Relaxed structures: P6/mmm ScB2(0001) on I4/mcm CoSn2(100)

4 cells of ScB2(0001) on 1 of CoSn2(100), with [1-100] along [001]; the film is strained by +0.1% and −0.5% in the plane and +0.2% along its normal. The learned potential PET-MAD placed the film on the substrate, for up to three pairs of terminations. DFT then relaxed up to 6 Å on each side of the interface, with the rest of the substrate held and the rest of the film rigid, and the same atoms of each slab alone.

The interface (32 B, 8 Co, 16 Sc and 16 Sn atoms), relaxed in r2SCAN+rVV10:
72
Lattice="5.4157 0 0 0 6.2898 0 0 0 40.32" pbc="T T F"
Sn 5.414 1.487 7.239
Sn 2.707 4.789 7.249
Co 1.347 3.14 8.613
Co 4.06 3.138 8.613
Sn 2.705 1.003 9.126
Sn 5.412 5.281 9.127
Sn 5.414 2.022 10.482
Sn 2.705 4.265 10.477
Co 1.355 0 11.471
Co 4.061 6.287 11.47
Sn 2.708 2.096 12.499
Sn 0 4.194 12.499
Sn 0 1.049 13.547
Sn 2.708 5.241 13.547
Co 1.345 3.14 14.63
Co 4.053 3.149 14.629
Sn 2.703 1.074 15.621
Sn 5.411 5.215 15.621
Sn 5.405 2.054 16.793
Sn 2.697 4.235 16.794
Co 1.358 0.019 17.656
Co 4.066 6.27 17.655
Sn 2.755 1.967 18.623
Sn 0.047 4.321 18.623
Sc 4.956 2.353 20.852
Sc 2.248 3.935 20.852
Sc 2.214 0.723 21.004
Sc 4.922 5.566 21.004
B 0.418 0.801 22.614
B 4.032 0.806 22.623
B 1.331 2.372 22.593
B 3.137 2.366 22.607
B 0.429 3.923 22.607
B 4.039 3.917 22.592
B 1.325 5.483 22.623
B 3.126 5.488 22.614
Sc 2.228 0.786 24.399
Sc 4.938 2.36 24.394
Sc 2.231 3.929 24.394
Sc 4.936 5.503 24.399
B 0.424 0.786 26.147
B 4.034 0.786 26.147
B 1.326 2.358 26.147
B 3.132 2.358 26.147
B 0.424 3.931 26.147
B 4.034 3.931 26.147
B 1.326 5.503 26.147
B 3.132 5.503 26.147
Sc 2.229 0.786 27.915
Sc 4.937 2.358 27.915
Sc 2.229 3.931 27.915
Sc 4.937 5.503 27.915
B 0.425 0.782 29.669
B 4.036 0.782 29.669
B 1.328 2.354 29.669
B 3.133 2.354 29.669
B 0.425 3.927 29.669
B 4.036 3.927 29.669
B 1.328 5.499 29.669
B 3.133 5.499 29.669
Sc 2.228 0.781 31.477
Sc 4.935 2.354 31.477
Sc 2.228 3.926 31.477
Sc 4.935 5.499 31.477
B 0.422 0.779 33.103
B 4.034 0.781 33.105
B 1.326 2.354 33.105
B 3.13 2.351 33.103
B 0.422 3.924 33.103
B 4.034 3.926 33.105
B 1.326 5.499 33.105
B 3.13 5.496 33.103

The strained slab of P6/mmm ScB2(0001) alone (32 B and 16 Sc atoms), relaxed in r2SCAN+rVV10:
48
Lattice="5.4157 0 0 0 6.2898 0 0 0 25.6" pbc="T T F"
Sc 2.229 0.787 6.69
Sc 4.937 2.36 6.69
Sc 2.23 3.932 6.69
Sc 4.937 5.505 6.69
B 0.423 0.787 8.412
B 4.035 0.787 8.412
B 1.328 2.359 8.412
B 3.131 2.36 8.412
B 0.423 3.932 8.412
B 4.036 3.932 8.412
B 1.328 5.505 8.412
B 3.131 5.504 8.412
Sc 2.23 0.787 10.194
Sc 4.937 2.359 10.194
Sc 2.23 3.932 10.194
Sc 4.937 5.504 10.194
B 0.425 0.787 11.947
B 4.035 0.787 11.947
B 1.327 2.36 11.947
B 3.133 2.36 11.947
B 0.425 3.932 11.947
B 4.035 3.932 11.947
B 1.327 5.505 11.947
B 3.133 5.505 11.947
Sc 2.23 0.787 13.715
Sc 4.938 2.36 13.715
Sc 2.23 3.932 13.715
Sc 4.938 5.505 13.715
B 0.426 0.783 15.469
B 4.037 0.783 15.47
B 1.329 2.356 15.47
B 3.134 2.356 15.469
B 0.426 3.928 15.469
B 4.037 3.928 15.47
B 1.329 5.501 15.47
B 3.134 5.501 15.469
Sc 2.229 0.783 17.277
Sc 4.936 2.355 17.277
Sc 2.229 3.928 17.277
Sc 4.936 5.5 17.277
B 0.423 0.78 18.904
B 4.034 0.783 18.906
B 1.327 2.355 18.906
B 3.131 2.352 18.904
B 0.423 3.925 18.904
B 4.034 3.928 18.906
B 1.327 5.5 18.906
B 3.131 5.497 18.904

The interface (32 B, 8 Co, 16 Sc and 16 Sn atoms), relaxed in r2SCAN+rVV10:
72
Lattice="5.4157 0 0 0 6.2898 0 0 0 40.32" pbc="T T F"
Sn 5.414 1.487 7.166
Sn 2.707 4.789 7.176
Co 1.347 3.14 8.54
Co 4.06 3.138 8.54
Sn 2.705 1.003 9.052
Sn 5.412 5.281 9.054
Sn 5.414 2.022 10.409
Sn 2.705 4.265 10.404
Co 1.355 0 11.398
Co 4.061 6.287 11.397
Sn 2.708 2.096 12.426
Sn 0 4.194 12.426
Sn 0 1.049 13.474
Sn 2.708 5.241 13.474
Co 1.345 3.131 14.559
Co 4.07 3.13 14.559
Sn 5.415 5.174 15.451
Sn 2.707 1.143 15.584
Sn 2.707 4.187 16.636
Sn 5.415 2.102 16.959
Co 1.328 6.209 17.358
Co 4.086 6.209 17.358
Sn 5.415 4.503 18.788
Sn 2.707 0.879 19.268
B 1.806 2.393 20.933
B 3.607 2.393 20.934
B 0.912 3.967 20.916
B 4.501 3.966 20.916
B 1.807 5.544 20.948
B 3.607 5.543 20.948
B 0.897 0.826 20.966
B 4.517 0.826 20.966
Sc 5.414 2.406 22.577
Sc 2.707 3.969 22.581
Sc 5.415 5.54 22.589
Sc 2.707 0.824 22.663
B 0.897 0.825 24.387
B 4.516 0.825 24.387
B 1.802 2.401 24.386
B 3.611 2.401 24.386
B 0.899 3.97 24.376
B 4.514 3.97 24.376
B 1.803 5.54 24.39
B 3.61 5.54 24.39
Sc 2.707 0.825 26.136
Sc 5.415 2.398 26.136
Sc 2.707 3.97 26.136
Sc 5.415 5.543 26.136
B 0.902 0.825 27.904
B 4.512 0.825 27.904
B 1.804 2.398 27.904
B 3.609 2.398 27.904
B 0.902 3.97 27.904
B 4.512 3.97 27.904
B 1.804 5.543 27.904
B 3.609 5.543 27.904
Sc 2.706 0.827 29.659
Sc 5.414 2.4 29.659
Sc 2.706 3.972 29.659
Sc 5.414 5.545 29.659
B 0.898 0.823 31.446
B 4.51 0.824 31.447
B 1.802 2.396 31.447
B 3.606 2.396 31.446
B 0.898 3.968 31.446
B 4.51 3.969 31.447
B 1.802 5.541 31.447
B 3.606 5.541 31.446
Sc 2.703 0.828 33.157
Sc 5.41 2.401 33.157
Sc 2.703 3.973 33.157
Sc 5.41 5.546 33.157

The strained slab of P6/mmm ScB2(0001) alone (32 B and 16 Sc atoms), relaxed in r2SCAN+rVV10:
48
Lattice="5.4157 0 0 0 6.2898 0 0 0 25.6" pbc="T T F"
B 0.895 0.817 6.733
B 4.518 0.821 6.733
B 1.81 2.393 6.732
B 3.603 2.389 6.733
B 0.894 3.962 6.732
B 4.517 3.966 6.733
B 1.81 5.537 6.733
B 3.603 5.535 6.732
Sc 2.706 0.819 8.316
Sc 5.414 2.391 8.316
Sc 2.706 3.964 8.316
Sc 5.414 5.536 8.316
B 0.899 0.819 10.141
B 4.512 0.819 10.141
B 1.805 2.391 10.141
B 3.608 2.391 10.142
B 0.9 3.963 10.142
B 4.513 3.964 10.141
B 1.805 5.537 10.141
B 3.608 5.535 10.142
Sc 2.706 0.819 11.885
Sc 5.414 2.392 11.885
Sc 2.706 3.964 11.885
Sc 5.414 5.536 11.885
B 0.901 0.819 13.653
B 4.511 0.819 13.653
B 1.804 2.392 13.653
B 3.609 2.392 13.653
B 0.901 3.964 13.653
B 4.511 3.964 13.653
B 1.804 5.536 13.653
B 3.609 5.536 13.653
Sc 2.705 0.821 15.408
Sc 5.413 2.394 15.408
Sc 2.705 3.966 15.408
Sc 5.413 5.538 15.408
B 0.897 0.817 17.195
B 4.509 0.818 17.196
B 1.802 2.39 17.196
B 3.605 2.39 17.195
B 0.897 3.962 17.195
B 4.509 3.962 17.196
B 1.802 5.535 17.196
B 3.605 5.535 17.195
Sc 2.702 0.822 18.906
Sc 5.41 2.394 18.906
Sc 2.702 3.967 18.906
Sc 5.41 5.539 18.906
